Relaxed point defects in Y2GaSn (P21/m)

Each is one defect in a periodic cell, named by the atoms that it adds and removes. Nearby atoms may have rearranged, and its site needn't be the most stable one. Unless it was free, the lattice is the bulk crystal's, which may come from another functional.

One Y vacancy (Ga12Sn12Y23), relaxed in PBEsol:
47
Lattice="5.9362 -8.1869 -0.0099 -8.56 0 8.1983 -11.8724 -8.1869 0.0199" pbc="T T T"
Y -4.424 -13.302 0.534
Y -10.371 -9.208 0.546
Y -4.429 -9.211 0.532
Y 1.504 -9.199 0.523
Y -4.436 -5.111 0.529
Y 1.497 -5.138 0.526
Ga -7.211 -13.301 1.743
Ga -7.225 -9.201 1.704
Ga -1.265 -9.205 1.7
Ga -7.212 -5.118 1.69
Ga -1.276 -5.122 1.705
Ga -1.273 -1.039 1.711
Sn -8.87 -15.358 2.366
Sn -8.919 -11.257 2.382
Sn -2.971 -11.26 2.37
Sn -8.945 -7.155 2.387
Sn -2.979 -7.167 2.39
Sn -2.982 -3.068 2.379
Y -11.815 -11.296 3.51
Y -5.868 -11.215 3.487
Y -5.888 -7.163 3.488
Y 0.088 -7.167 3.485
Y -5.875 -3.079 3.488
Y -8.586 -13.333 4.699
Y -14.525 -9.183 4.718
Y -8.635 -9.2 4.71
Y -2.68 -9.215 4.709
Y -8.634 -5.113 4.714
Y -2.683 -5.123 4.717
Sn -11.502 -13.306 5.838
Sn -5.588 -9.208 5.824
Sn -11.558 -9.142 5.754
Sn -11.555 -5.171 5.753
Sn -5.591 -5.117 5.821
Sn -5.569 -1.041 5.823
Ga -13.22 -15.358 6.529
Ga -7.276 -11.264 6.498
Ga -13.191 -11.247 6.513
Ga -7.31 -7.163 6.492
Ga -7.288 -3.072 6.505
Ga -13.23 -7.16 6.588
Y -10.059 -11.213 7.649
Y -15.977 -11.288 7.688
Y -15.994 -7.172 7.673
Y -10.072 -7.158 7.693
Y -4.143 -7.164 7.655
Y -10.063 -3.088 7.665

One Ga vacancy (Ga11Sn12Y24), relaxed in PBEsol:
47
Lattice="5.9362 -8.1869 -0.0099 -8.56 0 8.1983 -11.8724 -8.1869 0.0199" pbc="T T T"
Y -4.439 -13.31 0.538
Y -4.449 -9.268 0.518
Y -10.376 -9.217 0.547
Y 1.512 -9.192 0.53
Y -4.447 -5.063 0.511
Y 1.513 -5.122 0.527
Ga -7.2 -13.306 1.707
Ga -7.194 -9.221 1.698
Ga -1.255 -9.209 1.693
Ga -7.203 -5.112 1.672
Ga -1.247 -5.115 1.703
Ga -1.266 -1.023 1.684
Sn -2.993 -7.161 2.318
Sn -8.914 -11.257 2.392
Sn -2.975 -11.257 2.373
Sn -8.912 -7.165 2.388
Sn -2.971 -3.073 2.369
Sn -8.895 -15.353 2.452
Y -5.867 -11.272 3.514
Y -11.803 -11.241 3.529
Y -11.79 -7.165 3.507
Y -5.871 -7.157 3.471
Y 0.064 -7.169 3.48
Y -5.876 -3.073 3.485
Y -8.614 -13.243 4.741
Y -14.558 -9.273 4.749
Y -8.646 -9.211 4.729
Y -2.683 -9.197 4.69
Y -8.645 -5.109 4.726
Y -2.687 -5.135 4.691
Sn -11.511 -13.32 5.84
Sn -5.579 -9.187 5.815
Sn -5.586 -5.115 5.812
Sn -5.583 -1.036 5.827
Sn -11.578 -9.162 5.858
Sn -11.567 -5.159 5.858
Ga -13.23 -15.355 6.518
Ga -13.23 -11.281 6.505
Ga -7.278 -11.23 6.502
Ga -7.287 -7.16 6.506
Ga -7.302 -3.075 6.504
Y -16.003 -11.271 7.69
Y -10.075 -11.231 7.654
Y -16.054 -7.177 7.709
Y -10.034 -7.162 7.663
Y -4.13 -7.155 7.678
Y -10.071 -3.083 7.654

One Sn vacancy (Ga12Sn11Y24), relaxed in PBEsol:
47
Lattice="5.9362 -8.1869 -0.0099 -8.56 0 8.1983 -11.8724 -8.1869 0.0199" pbc="T T T"
Y -4.465 -9.2 0.533
Y 1.5 -9.209 0.507
Y -4.459 -5.111 0.53
Y 1.494 -5.139 0.508
Y -4.399 -13.296 0.557
Y -10.338 -9.215 0.563
Ga -7.168 -13.309 1.72
Ga -7.294 -9.167 1.738
Ga -1.27 -9.201 1.691
Ga -7.288 -5.154 1.74
Ga -1.27 -5.121 1.689
Ga -1.238 -1.029 1.707
Sn -8.901 -15.357 2.387
Sn -8.934 -11.282 2.39
Sn -2.995 -11.23 2.388
Sn -2.989 -7.159 2.384
Sn -2.981 -3.073 2.378
Y -11.812 -11.273 3.502
Y -5.892 -11.217 3.483
Y -11.786 -7.172 3.492
Y -5.911 -7.164 3.462
Y 0.068 -7.163 3.479
Y -5.886 -3.091 3.48
Y -8.621 -13.317 4.722
Y -14.553 -9.215 4.732
Y -8.625 -9.214 4.68
Y -2.683 -9.191 4.725
Y -8.619 -5.105 4.683
Y -2.682 -5.121 4.72
Sn -11.512 -13.31 5.828
Sn -11.509 -9.22 5.827
Sn -5.579 -9.197 5.823
Sn -11.514 -5.106 5.809
Sn -5.574 -5.121 5.828
Sn -5.575 -1.029 5.811
Ga -7.324 -7.16 6.449
Ga -13.225 -11.266 6.526
Ga -7.302 -11.248 6.487
Ga -13.232 -7.163 6.502
Ga -7.293 -3.071 6.503
Ga -13.2 -15.354 6.563
Y -10.071 -11.275 7.691
Y -15.998 -11.244 7.707
Y -16.001 -7.164 7.724
Y -10.07 -7.16 7.668
Y -4.099 -7.166 7.677
Y -10.063 -3.067 7.677
